Relaxed structures from a DFT study of an adlayer of NO on Al-terminated RuAl(100)

They can include metastable forms and reference structures, such as a clean host or a free molecule. Learned potentials proposed many of the starting structures, and made any amorphous part.

A slab (Al48N11O11Ru36), relaxed in rev-vdW-DF2 with the first 48 atoms held:
106
Lattice="10.7907 0 0 -4.1503 9.9606 0 0 0 25" pbc="T T F"
Al 0 0 6
Al 4.15 0.83 6
Al 8.3 1.66 6
Al 1.66 2.49 6
Al 5.81 3.32 6
Al -0.83 4.15 6
Al 3.32 4.98 6
Al 7.471 5.81 6
Al 0.83 6.64 6
Al 4.98 7.471 6
Al -1.66 8.3 6
Al 2.49 9.131 6
Ru 2.075 0.415 7.496
Ru 6.225 1.245 7.496
Ru -0.415 2.075 7.496
Ru 3.735 2.905 7.496
Ru 7.886 3.735 7.496
Ru 1.245 4.565 7.496
Ru 5.395 5.395 7.496
Ru -1.245 6.225 7.496
Ru 2.905 7.056 7.496
Ru 7.055 7.886 7.496
Ru 0.415 8.716 7.496
Ru 4.565 9.546 7.496
Al 0 0 8.993
Al 4.15 0.83 8.993
Al 8.3 1.66 8.993
Al 1.66 2.49 8.993
Al 5.81 3.32 8.993
Al -0.83 4.15 8.993
Al 3.32 4.98 8.993
Al 7.471 5.81 8.993
Al 0.83 6.64 8.993
Al 4.98 7.471 8.993
Al -1.66 8.3 8.993
Al 2.49 9.131 8.993
Ru 2.075 0.415 10.489
Ru 6.225 1.245 10.489
Ru -0.415 2.075 10.489
Ru 3.735 2.905 10.489
Ru 7.886 3.735 10.489
Ru 1.245 4.565 10.489
Ru 5.395 5.395 10.489
Ru -1.245 6.225 10.489
Ru 2.905 7.056 10.489
Ru 7.055 7.886 10.489
Ru 0.415 8.716 10.489
Ru 4.565 9.546 10.489
Al 4.136 0.774 11.944
Al 5.849 3.36 11.943
Al 7.449 5.792 11.915
Al -1.626 8.312 11.931
Al 0.011 0.017 11.998
Al 8.3 1.741 12
Al 1.714 2.519 12.015
Al -0.849 4.188 11.983
Al 3.323 4.927 12.014
Al 0.762 6.637 12.003
Al 4.962 7.456 12.005
Al 2.425 9.096 11.995
Ru 2.119 0.399 13.445
Ru -0.396 2.131 13.447
Ru 7.132 7.859 13.411
Ru 4.499 9.596 13.437
Ru 6.146 1.302 13.48
Ru 7.844 3.827 13.542
Ru 1.198 4.605 13.515
Ru 5.427 5.375 13.455
Ru 2.852 7.011 13.457
Ru 0.355 8.694 13.548
Ru 3.913 2.785 13.59
Ru -1.434 6.248 13.553
N 7.342 0.512 14.923
Al 0.014 0.066 15.041
Al 4.936 7.462 15.029
Al 1.883 2.495 15.249
Al 3.385 4.806 15.228
Al 8.638 1.705 15.265
Al 2.573 8.819 15.261
Al -0.796 4.021 15.443
N 6.574 8.223 15.414
N 1.856 0.099 15.459
N 0.007 2.299 15.507
N 5.589 5.742 15.474
N -1.517 5.768 15.527
N 2.834 6.609 15.533
Al -1.622 8.268 15.547
N 0.112 9.118 15.545
Al 5.636 3.22 15.638
N 7.408 3.873 15.556
N 0.937 4.789 15.568
Al 0.933 6.699 15.626
Al 4.183 1.026 15.672
Al 7.417 5.789 15.913
O 10.082 1.161 16.314
O 8.488 3.194 16.32
O 2.038 4.05 16.297
O 7.578 7.599 16.337
O 3.644 7.697 16.303
O 2.476 1.144 16.376
O 4.853 4.743 16.362
O -0.762 6.782 16.355
O 1.171 8.446 16.366
O 5.297 1.881 16.665
N 7.417 5.321 17.91
O 8.229 4.833 18.587

A slab (Al48N11O11Ru36), relaxed in rev-vdW-DF2 with the first 48 atoms held:
106
Lattice="10.7907 0 0 -4.1503 9.9606 0 0 0 25" pbc="T T F"
Al 0 0 6
Al 4.15 0.83 6
Al 8.3 1.66 6
Al 1.66 2.49 6
Al 5.81 3.32 6
Al -0.83 4.15 6
Al 3.32 4.98 6
Al 7.471 5.81 6
Al 0.83 6.64 6
Al 4.98 7.471 6
Al -1.66 8.3 6
Al 2.49 9.131 6
Ru 2.075 0.415 7.496
Ru 6.225 1.245 7.496
Ru -0.415 2.075 7.496
Ru 3.735 2.905 7.496
Ru 7.886 3.735 7.496
Ru 1.245 4.565 7.496
Ru 5.395 5.395 7.496
Ru -1.245 6.225 7.496
Ru 2.905 7.056 7.496
Ru 7.055 7.886 7.496
Ru 0.415 8.716 7.496
Ru 4.565 9.546 7.496
Al 0 0 8.993
Al 4.15 0.83 8.993
Al 8.3 1.66 8.993
Al 1.66 2.49 8.993
Al 5.81 3.32 8.993
Al -0.83 4.15 8.993
Al 3.32 4.98 8.993
Al 7.471 5.81 8.993
Al 0.83 6.64 8.993
Al 4.98 7.471 8.993
Al -1.66 8.3 8.993
Al 2.49 9.131 8.993
Ru 2.075 0.415 10.489
Ru 6.225 1.245 10.489
Ru -0.415 2.075 10.489
Ru 3.735 2.905 10.489
Ru 7.886 3.735 10.489
Ru 1.245 4.565 10.489
Ru 5.395 5.395 10.489
Ru -1.245 6.225 10.489
Ru 2.905 7.056 10.489
Ru 7.055 7.886 10.489
Ru 0.415 8.716 10.489
Ru 4.565 9.546 10.489
Al 0.064 0.034 11.918
Al 8.281 1.746 11.921
Al 4.078 0.782 11.99
Al 5.838 3.377 11.968
Al -0.785 4.137 11.951
Al 3.324 4.909 12.012
Al 7.457 5.881 11.957
Al 0.786 6.649 11.993
Al 4.96 7.46 11.973
Al -1.672 8.264 11.984
Al 2.424 9.062 12
Al 1.685 2.488 12.076
Ru 6.221 1.252 13.412
Ru 7.938 3.873 13.437
Ru 5.433 5.43 13.448
Ru 4.586 9.655 13.374
Ru -0.481 1.989 13.496
Ru 1.192 4.628 13.536
Ru -1.304 6.124 13.519
Ru 2.878 6.976 13.458
Ru 6.988 8.042 13.469
Ru 2.037 0.32 13.568
Ru 3.902 2.812 13.613
Ru 0.302 8.721 13.561
N 7.476 0.497 14.745
Al 4.959 7.509 15.086
Al 2.56 8.809 15.099
Al 1.939 2.49 15.234
Al 3.433 4.847 15.233
N 0.064 2.231 15.361
Al 5.665 3.337 15.404
N 7.442 3.912 15.358
Al 7.473 5.892 15.411
N 6.538 8.448 15.448
N 5.597 5.792 15.503
N 2.841 6.631 15.55
Al 4.346 1.104 15.593
N 0.969 4.796 15.607
N -1.457 5.692 15.565
Al 0.935 6.717 15.6
Al -1.614 8.368 15.608
N 0.127 9.191 15.567
N 1.792 0.182 15.717
Al -0.758 3.895 15.794
Al 10.613 0.385 15.929
O 7.584 7.607 16.229
Al 7.779 1.432 16.329
O 8.361 3.164 16.291
O 2.09 4.068 16.277
O -0.758 6.806 16.31
O 3.614 7.763 16.27
O 1.212 8.498 16.319
O 2.656 1.252 16.427
O 5.886 1.807 16.442
O 4.915 4.744 16.379
O 9.175 0.595 16.938
N -0.273 3.996 17.8
O 0.532 3.491 18.469

A slab (Al48N11O11Ru36), relaxed in rev-vdW-DF2 with the first 48 atoms held:
106
Lattice="10.7907 0 0 -4.1503 9.9606 0 0 0 25" pbc="T T F"
Al 0 0 6
Al 4.15 0.83 6
Al 8.3 1.66 6
Al 1.66 2.49 6
Al 5.81 3.32 6
Al -0.83 4.15 6
Al 3.32 4.98 6
Al 7.471 5.81 6
Al 0.83 6.64 6
Al 4.98 7.471 6
Al -1.66 8.3 6
Al 2.49 9.131 6
Ru 2.075 0.415 7.496
Ru 6.225 1.245 7.496
Ru -0.415 2.075 7.496
Ru 3.735 2.905 7.496
Ru 7.886 3.735 7.496
Ru 1.245 4.565 7.496
Ru 5.395 5.395 7.496
Ru -1.245 6.225 7.496
Ru 2.905 7.056 7.496
Ru 7.055 7.886 7.496
Ru 0.415 8.716 7.496
Ru 4.565 9.546 7.496
Al 0 0 8.993
Al 4.15 0.83 8.993
Al 8.3 1.66 8.993
Al 1.66 2.49 8.993
Al 5.81 3.32 8.993
Al -0.83 4.15 8.993
Al 3.32 4.98 8.993
Al 7.471 5.81 8.993
Al 0.83 6.64 8.993
Al 4.98 7.471 8.993
Al -1.66 8.3 8.993
Al 2.49 9.131 8.993
Ru 2.075 0.415 10.489
Ru 6.225 1.245 10.489
Ru -0.415 2.075 10.489
Ru 3.735 2.905 10.489
Ru 7.886 3.735 10.489
Ru 1.245 4.565 10.489
Ru 5.395 5.395 10.489
Ru -1.245 6.225 10.489
Ru 2.905 7.056 10.489
Ru 7.055 7.886 10.489
Ru 0.415 8.716 10.489
Ru 4.565 9.546 10.489
Al 7.466 5.81 11.938
Al -1.652 8.286 11.947
Al 0.006 0.027 12.006
Al 4.184 0.839 12.004
Al 8.301 1.676 11.985
Al 1.682 2.504 12.017
Al 5.819 3.291 11.998
Al -0.833 4.17 11.956
Al 3.296 4.966 12.017
Al 0.796 6.628 11.988
Al 4.964 7.478 12.002
Al 2.463 9.122 12.008
Ru 5.422 5.396 13.43
Ru 2.11 0.372 13.451
Ru 6.286 1.215 13.502
Ru -0.416 2.15 13.484
Ru 7.876 3.788 13.464
Ru 1.165 4.593 13.546
Ru -1.323 6.183 13.532
Ru 2.856 7.043 13.484
Ru 7.095 7.87 13.453
Ru 0.327 8.685 13.502
Ru 4.555 9.575 13.512
Ru 3.774 2.903 13.588
Al -0.02 0.057 15.122
Al 4.932 7.507 15.111
Al 8.499 1.573 15.301
Al 1.878 2.53 15.273
Al 5.651 3.274 15.347
Al 3.426 4.848 15.275
Al 2.724 9.069 15.318
Al 4.164 1.052 15.355
N 7.423 3.925 15.44
Al 7.461 5.861 15.442
N 1.856 0.117 15.485
N 6.711 0.983 15.546
N -0.013 2.329 15.518
N -1.434 5.73 15.527
N 5.57 5.748 15.47
Al 0.986 6.756 15.532
N 6.615 8.197 15.486
N 0.114 9.14 15.489
N 0.994 4.81 15.599
N 2.875 6.652 15.557
Al -1.606 8.286 15.578
Al -0.742 4.024 15.926
O 1.208 8.509 16.243
O 2.556 1.177 16.347
O 8.409 3.187 16.259
O 2.091 4.08 16.334
O -0.703 6.793 16.305
O 7.638 7.513 16.347
O 10.063 1.214 16.357
O 5.565 1.733 16.401
O 4.92 4.689 16.36
O 3.618 7.736 16.362
N -0.334 4.216 17.916
O 0.441 3.689 18.607

A slab (Al48N11O11Ru36), relaxed in rev-vdW-DF2 with the first 48 atoms held:
106
Lattice="10.7907 0 0 -4.1503 9.9606 0 0 0 25" pbc="T T F"
Al 0 0 6
Al 4.15 0.83 6
Al 8.3 1.66 6
Al 1.66 2.49 6
Al 5.81 3.32 6
Al -0.83 4.15 6
Al 3.32 4.98 6
Al 7.471 5.81 6
Al 0.83 6.64 6
Al 4.98 7.471 6
Al -1.66 8.3 6
Al 2.49 9.131 6
Ru 2.075 0.415 7.496
Ru 6.225 1.245 7.496
Ru -0.415 2.075 7.496
Ru 3.735 2.905 7.496
Ru 7.886 3.735 7.496
Ru 1.245 4.565 7.496
Ru 5.395 5.395 7.496
Ru -1.245 6.225 7.496
Ru 2.905 7.056 7.496
Ru 7.055 7.886 7.496
Ru 0.415 8.716 7.496
Ru 4.565 9.546 7.496
Al 0 0 8.993
Al 4.15 0.83 8.993
Al 8.3 1.66 8.993
Al 1.66 2.49 8.993
Al 5.81 3.32 8.993
Al -0.83 4.15 8.993
Al 3.32 4.98 8.993
Al 7.471 5.81 8.993
Al 0.83 6.64 8.993
Al 4.98 7.471 8.993
Al -1.66 8.3 8.993
Al 2.49 9.131 8.993
Ru 2.075 0.415 10.489
Ru 6.225 1.245 10.489
Ru -0.415 2.075 10.489
Ru 3.735 2.905 10.489
Ru 7.886 3.735 10.489
Ru 1.245 4.565 10.489
Ru 5.395 5.395 10.489
Ru -1.245 6.225 10.489
Ru 2.905 7.056 10.489
Ru 7.055 7.886 10.489
Ru 0.415 8.716 10.489
Ru 4.565 9.546 10.489
Al 7.43 5.779 11.888
Al -1.62 8.333 11.909
Al 0.016 0.002 12.003
Al 4.191 0.842 12.008
Al 8.295 1.698 12.005
Al 1.687 2.504 12.009
Al 5.809 3.283 12.005
Al -0.84 4.179 11.98
Al 3.323 4.96 12.009
Al 0.768 6.632 12
Al 4.974 7.464 12.009
Al 2.464 9.122 12.002
Ru 2.12 0.378 13.451
Ru 6.288 1.21 13.51
Ru -0.405 2.12 13.457
Ru 7.854 3.843 13.495
Ru 1.202 4.605 13.512
Ru 5.444 5.388 13.456
Ru -1.481 6.266 13.542
Ru 2.849 7.03 13.47
Ru 7.189 7.821 13.454
Ru 0.348 8.684 13.504
Ru 4.557 9.565 13.496
Ru 3.752 2.895 13.606
Al 0.001 0.068 15.094
Al 4.934 7.48 15.08
Al 8.494 1.506 15.298
Al 1.876 2.507 15.329
Al 5.64 3.245 15.335
Al 3.382 4.806 15.305
Al 2.706 9.037 15.303
Al 4.162 1.024 15.355
Al -0.803 3.983 15.396
N 6.598 8.211 15.447
N 1.871 0.109 15.481
N 0.001 2.274 15.521
N 7.418 3.876 15.508
N 0.937 4.789 15.55
N 5.596 5.73 15.486
N -1.498 5.754 15.503
N 2.863 6.622 15.54
Al 0.972 6.727 15.548
N 0.115 9.113 15.499
N 6.7 0.952 15.563
Al -1.606 8.278 15.587
Al 7.433 5.775 15.92
O 8.469 3.146 16.206
O 10.067 1.19 16.348
O -0.724 6.767 16.305
O 3.618 7.701 16.336
O 1.205 8.474 16.256
O 2.573 1.149 16.373
O 5.573 1.698 16.403
O 2.016 4.07 16.355
O 4.896 4.66 16.358
O 7.613 7.576 16.373
N 7.441 5.205 17.88
O 8.231 4.61 18.499

A slab (Al48N11O11Ru36, net moment 1.2 μB), relaxed in rev-vdW-DF2 with the first 48 atoms held:
106
Lattice="10.7907 0 0 -4.1503 9.9606 0 0 0 25" pbc="T T F"
Al 0 0 6
Al 4.15 0.83 6
Al 8.3 1.66 6
Al 1.66 2.49 6
Al 5.81 3.32 6
Al -0.83 4.15 6
Al 3.32 4.98 6
Al 7.471 5.81 6
Al 0.83 6.64 6
Al 4.98 7.471 6
Al -1.66 8.3 6
Al 2.49 9.131 6
Ru 2.075 0.415 7.496
Ru 6.225 1.245 7.496
Ru -0.415 2.075 7.496
Ru 3.735 2.905 7.496
Ru 7.886 3.735 7.496
Ru 1.245 4.565 7.496
Ru 5.395 5.395 7.496
Ru -1.245 6.225 7.496
Ru 2.905 7.056 7.496
Ru 7.055 7.886 7.496
Ru 0.415 8.716 7.496
Ru 4.565 9.546 7.496
Al 0 0 8.993
Al 4.15 0.83 8.993
Al 8.3 1.66 8.993
Al 1.66 2.49 8.993
Al 5.81 3.32 8.993
Al -0.83 4.15 8.993
Al 3.32 4.98 8.993
Al 7.471 5.81 8.993
Al 0.83 6.64 8.993
Al 4.98 7.471 8.993
Al -1.66 8.3 8.993
Al 2.49 9.131 8.993
Ru 2.075 0.415 10.489
Ru 6.225 1.245 10.489
Ru -0.415 2.075 10.489
Ru 3.735 2.905 10.489
Ru 7.886 3.735 10.489
Ru 1.245 4.565 10.489
Ru 5.395 5.395 10.489
Ru -1.245 6.225 10.489
Ru 2.905 7.056 10.489
Ru 7.055 7.886 10.489
Ru 0.415 8.716 10.489
Ru 4.565 9.546 10.489
Al 7.426 5.767 11.883
Al -1.615 8.342 11.902
Al 0.018 0.002 12.006
Al 4.192 0.845 12.01
Al 8.294 1.696 11.998
Al 1.687 2.507 12.011
Al 5.808 3.284 12.006
Al -0.843 4.18 11.98
Al 3.324 4.961 12.012
Al 0.767 6.634 12.002
Al 4.975 7.463 12.012
Al 2.463 9.12 12.001
Ru 2.121 0.381 13.451
Ru 6.291 1.207 13.509
Ru -0.41 2.123 13.456
Ru 7.854 3.828 13.492
Ru 1.195 4.609 13.513
Ru 5.452 5.39 13.463
Ru -1.502 6.274 13.542
Ru 2.85 7.031 13.471
Ru 7.212 7.805 13.461
Ru 0.348 8.686 13.505
Ru 4.555 9.569 13.495
Ru 3.753 2.898 13.607
Al -0.001 0.074 15.091
Al 4.935 7.48 15.077
Al 8.493 1.522 15.311
Al 1.873 2.513 15.329
Al 5.645 3.256 15.337
Al 3.382 4.809 15.307
Al 2.705 9.04 15.305
Al 4.162 1.032 15.356
Al -0.817 3.99 15.408
N 6.596 8.218 15.444
N 1.869 0.116 15.48
N -0.002 2.281 15.517
N 7.422 3.893 15.497
N 0.926 4.795 15.55
N 5.611 5.737 15.495
N -1.522 5.763 15.506
N 2.861 6.625 15.54
N 0.114 9.12 15.499
N 6.702 0.956 15.563
Al 0.969 6.732 15.552
Al -1.607 8.286 15.587
Al 7.429 5.752 16.036
O 8.47 3.153 16.224
O 10.07 1.194 16.348
O -0.732 6.777 16.299
O 3.618 7.705 16.334
O 1.203 8.479 16.257
O 2.571 1.156 16.372
O 5.578 1.703 16.398
O 2.009 4.077 16.352
O 4.895 4.667 16.361
O 7.601 7.591 16.365
N 7.444 5.312 17.987
O 8.232 4.823 18.712

A slab (Al48N12O12Ru36), relaxed in rev-vdW-DF2 with the first 48 atoms held:
108
Lattice="10.7907 0 0 -4.1503 9.9606 0 0 0 25" pbc="T T F"
Al 0 0 6
Al 4.15 0.83 6
Al 8.3 1.66 6
Al 1.66 2.49 6
Al 5.81 3.32 6
Al -0.83 4.15 6
Al 3.32 4.98 6
Al 7.471 5.81 6
Al 0.83 6.64 6
Al 4.98 7.471 6
Al -1.66 8.3 6
Al 2.49 9.131 6
Ru 2.075 0.415 7.496
Ru 6.225 1.245 7.496
Ru -0.415 2.075 7.496
Ru 3.735 2.905 7.496
Ru 7.886 3.735 7.496
Ru 1.245 4.565 7.496
Ru 5.395 5.395 7.496
Ru -1.245 6.225 7.496
Ru 2.905 7.056 7.496
Ru 7.055 7.886 7.496
Ru 0.415 8.716 7.496
Ru 4.565 9.546 7.496
Al 0 0 8.993
Al 4.15 0.83 8.993
Al 8.3 1.66 8.993
Al 1.66 2.49 8.993
Al 5.81 3.32 8.993
Al -0.83 4.15 8.993
Al 3.32 4.98 8.993
Al 7.471 5.81 8.993
Al 0.83 6.64 8.993
Al 4.98 7.471 8.993
Al -1.66 8.3 8.993
Al 2.49 9.131 8.993
Ru 2.075 0.415 10.489
Ru 6.225 1.245 10.489
Ru -0.415 2.075 10.489
Ru 3.735 2.905 10.489
Ru 7.886 3.735 10.489
Ru 1.245 4.565 10.489
Ru 5.395 5.395 10.489
Ru -1.245 6.225 10.489
Ru 2.905 7.056 10.489
Ru 7.055 7.886 10.489
Ru 0.415 8.716 10.489
Ru 4.565 9.546 10.489
Al 8.243 1.743 11.915
Al 5.857 3.393 11.924
Al 7.475 5.824 11.942
Al -4.088 9.931 11.923
Al 4.111 0.773 11.957
Al 1.722 2.495 12.035
Al -0.845 4.163 11.975
Al 3.276 4.936 12.042
Al 0.789 6.633 12.042
Al 4.944 7.498 12.013
Al -1.62 8.284 11.966
Al 2.45 9.086 11.996
Ru 6.158 1.335 13.438
Ru -0.494 1.933 13.394
Ru 5.419 5.423 13.43
Ru 7.102 7.92 13.418
Ru 4.545 9.716 13.437
Ru 2.086 0.374 13.485
Ru 7.853 3.806 13.486
Ru -1.336 6.174 13.542
Ru 2.869 7.014 13.488
Ru 0.388 8.762 13.538
Ru 3.948 2.823 13.566
Ru 1.123 4.508 13.637
N 7.329 0.545 14.853
N 0.235 2.768 14.967
Al 4.993 7.57 15.04
Al 2.071 2.595 15.239
Al 3.451 4.965 15.199
Al 2.542 8.838 15.235
N 5.638 5.838 15.445
Al 7.531 5.891 15.437
N 6.673 8.294 15.385
Al 0.017 0.196 15.501
N 7.486 3.949 15.463
Al -1.545 8.34 15.531
N 0.182 9.191 15.537
N 1.877 0.185 15.554
Al 5.695 3.347 15.594
N -1.364 5.759 15.559
N 2.872 6.771 15.61
Al 4.292 1.101 15.655
Al 8.575 1.564 15.706
N 1.095 4.969 15.721
Al -0.591 4.088 16.028
O 8.508 3.255 16.315
O 2.22 4.139 16.33
O 4.926 4.854 16.345
O -0.691 6.863 16.343
O -3.12 7.581 16.264
O 3.746 7.883 16.315
O 2.584 1.247 16.39
Al 1.138 6.734 16.405
O 1.224 8.608 16.486
O 5.439 1.972 16.606
O 9.715 0.767 16.697
N -0.259 3.897 17.991
N 1.391 6.229 18.309
O 0.408 4.501 18.765
O 2.058 6.559 19.217

A slab (Al48N12O12Ru36), relaxed in rev-vdW-DF2 with the first 48 atoms held:
108
Lattice="10.7907 0 0 -4.1503 9.9606 0 0 0 25" pbc="T T F"
Al 0 0 6
Al 4.15 0.83 6
Al 8.3 1.66 6
Al 1.66 2.49 6
Al 5.81 3.32 6
Al -0.83 4.15 6
Al 3.32 4.98 6
Al 7.471 5.81 6
Al 0.83 6.64 6
Al 4.98 7.471 6
Al -1.66 8.3 6
Al 2.49 9.131 6
Ru 2.075 0.415 7.496
Ru 6.225 1.245 7.496
Ru -0.415 2.075 7.496
Ru 3.735 2.905 7.496
Ru 7.886 3.735 7.496
Ru 1.245 4.565 7.496
Ru 5.395 5.395 7.496
Ru -1.245 6.225 7.496
Ru 2.905 7.056 7.496
Ru 7.055 7.886 7.496
Ru 0.415 8.716 7.496
Ru 4.565 9.546 7.496
Al 0 0 8.993
Al 4.15 0.83 8.993
Al 8.3 1.66 8.993
Al 1.66 2.49 8.993
Al 5.81 3.32 8.993
Al -0.83 4.15 8.993
Al 3.32 4.98 8.993
Al 7.471 5.81 8.993
Al 0.83 6.64 8.993
Al 4.98 7.471 8.993
Al -1.66 8.3 8.993
Al 2.49 9.131 8.993
Ru 2.075 0.415 10.489
Ru 6.225 1.245 10.489
Ru -0.415 2.075 10.489
Ru 3.735 2.905 10.489
Ru 7.886 3.735 10.489
Ru 1.245 4.565 10.489
Ru 5.395 5.395 10.489
Ru -1.245 6.225 10.489
Ru 2.905 7.056 10.489
Ru 7.055 7.886 10.489
Ru 0.415 8.716 10.489
Ru 4.565 9.546 10.489
Al 4.114 0.758 11.922
Al 5.834 3.373 11.946
Al 7.427 5.741 11.887
Al -1.601 8.322 11.919
Al 2.414 9.159 11.907
Al 10.775 0.009 12.011
Al 8.315 1.728 12.005
Al -0.832 4.164 12.01
Al 3.339 4.92 12.038
Al 0.754 6.65 12.007
Al 5.033 7.432 11.963
Al 1.692 2.551 12.053
Ru 2.094 0.379 13.427
Ru 6.109 1.285 13.442
Ru 2.967 7.168 13.387
Ru 7.188 7.767 13.399
Ru 4.431 9.527 13.415
Ru -0.398 2.113 13.477
Ru 7.818 3.79 13.541
Ru 5.431 5.382 13.492
Ru -1.499 6.227 13.525
Ru 0.42 8.718 13.496
Ru 3.899 2.729 13.587
Ru 1.238 4.777 13.691
N 7.248 0.468 14.865
N 2.455 6.175 14.953
Al 6.632 9.934 15.014
Al 1.822 2.316 15.241
Al 3.378 4.568 15.228
Al 8.598 1.598 15.251
N 6.54 8.111 15.319
Al 4.826 7.401 15.407
N -2.309 9.931 15.436
Al -0.846 3.877 15.482
N -1.522 5.663 15.462
N 5.512 5.675 15.547
Al -1.599 8.155 15.506
N 0.141 8.978 15.481
Al 4.163 0.891 15.638
N -0.052 2.142 15.553
N 7.359 3.781 15.556
Al 2.678 8.82 15.601
Al 5.611 3.095 15.667
N 0.831 4.585 15.85
Al 7.389 5.695 15.859
Al 1.029 6.454 16.188
O 9.999 0.987 16.312
O 8.43 3.079 16.325
O 2.002 3.822 16.334
O -0.79 6.672 16.336
O 7.562 7.504 16.258
O 2.473 0.998 16.374
O 4.797 4.62 16.399
O 1.16 8.311 16.414
O 3.868 8.128 16.631
O 5.27 1.731 16.659
N 7.497 5.287 17.872
N 1.605 6.145 18.103
O 8.372 4.873 18.522
O 2.554 5.679 18.596

A slab (Al48N12O12Ru36), relaxed in rev-vdW-DF2 with the first 48 atoms held:
108
Lattice="10.7907 0 0 -4.1503 9.9606 0 0 0 25" pbc="T T F"
Al 0 0 6
Al 4.15 0.83 6
Al 8.3 1.66 6
Al 1.66 2.49 6
Al 5.81 3.32 6
Al -0.83 4.15 6
Al 3.32 4.98 6
Al 7.471 5.81 6
Al 0.83 6.64 6
Al 4.98 7.471 6
Al -1.66 8.3 6
Al 2.49 9.131 6
Ru 2.075 0.415 7.496
Ru 6.225 1.245 7.496
Ru -0.415 2.075 7.496
Ru 3.735 2.905 7.496
Ru 7.886 3.735 7.496
Ru 1.245 4.565 7.496
Ru 5.395 5.395 7.496
Ru -1.245 6.225 7.496
Ru 2.905 7.056 7.496
Ru 7.055 7.886 7.496
Ru 0.415 8.716 7.496
Ru 4.565 9.546 7.496
Al 0 0 8.993
Al 4.15 0.83 8.993
Al 8.3 1.66 8.993
Al 1.66 2.49 8.993
Al 5.81 3.32 8.993
Al -0.83 4.15 8.993
Al 3.32 4.98 8.993
Al 7.471 5.81 8.993
Al 0.83 6.64 8.993
Al 4.98 7.471 8.993
Al -1.66 8.3 8.993
Al 2.49 9.131 8.993
Ru 2.075 0.415 10.489
Ru 6.225 1.245 10.489
Ru -0.415 2.075 10.489
Ru 3.735 2.905 10.489
Ru 7.886 3.735 10.489
Ru 1.245 4.565 10.489
Ru 5.395 5.395 10.489
Ru -1.245 6.225 10.489
Ru 2.905 7.056 10.489
Ru 7.055 7.886 10.489
Ru 0.415 8.716 10.489
Ru 4.565 9.546 10.489
Al 7.423 5.768 11.883
Al -1.616 8.332 11.909
Al 0.019 0.013 12.014
Al 4.188 0.845 12.005
Al 8.3 1.696 12
Al 1.685 2.506 12.008
Al 5.819 3.289 12.013
Al -0.835 4.176 11.964
Al 3.313 4.96 12.014
Al 0.765 6.63 12.009
Al 4.979 7.465 12.007
Al 2.461 9.119 12.001
Ru 2.119 0.382 13.451
Ru 6.283 1.204 13.5
Ru -0.403 2.144 13.472
Ru 7.874 3.832 13.495
Ru 1.179 4.599 13.528
Ru 5.441 5.398 13.457
Ru -1.501 6.226 13.545
Ru 2.858 7.032 13.466
Ru 7.215 7.801 13.461
Ru 0.344 8.69 13.505
Ru 4.558 9.566 13.489
Ru 3.758 2.903 13.597
Al -0.005 0.073 15.087
Al 4.939 7.482 15.078
Al 8.497 1.528 15.276
Al 1.871 2.528 15.301
Al 5.629 3.259 15.332
Al 3.4 4.824 15.298
Al 2.707 9.042 15.3
Al 4.159 1.036 15.354
N 6.602 8.217 15.439
N 1.863 0.125 15.48
N 6.702 0.956 15.542
N -0.019 2.328 15.53
N 7.408 3.886 15.47
N -1.507 5.712 15.512
N 5.615 5.741 15.495
N 2.868 6.636 15.54
Al 0.973 6.747 15.511
N 0.11 9.126 15.502
N 0.958 4.799 15.554
Al -1.608 8.291 15.577
Al -0.75 4.015 15.943
Al 7.432 5.751 16.027
O 8.402 3.121 16.238
O 10.063 1.196 16.339
O -0.726 6.774 16.277
O 3.623 7.717 16.334
O 1.204 8.483 16.251
O 2.561 1.173 16.361
O 5.577 1.708 16.39
O 2.054 4.08 16.354
O 4.901 4.673 16.363
O 7.615 7.587 16.358
N -0.648 4.208 17.965
N 7.483 5.343 17.973
O 8.307 4.842 18.665
O -0.002 3.794 18.847
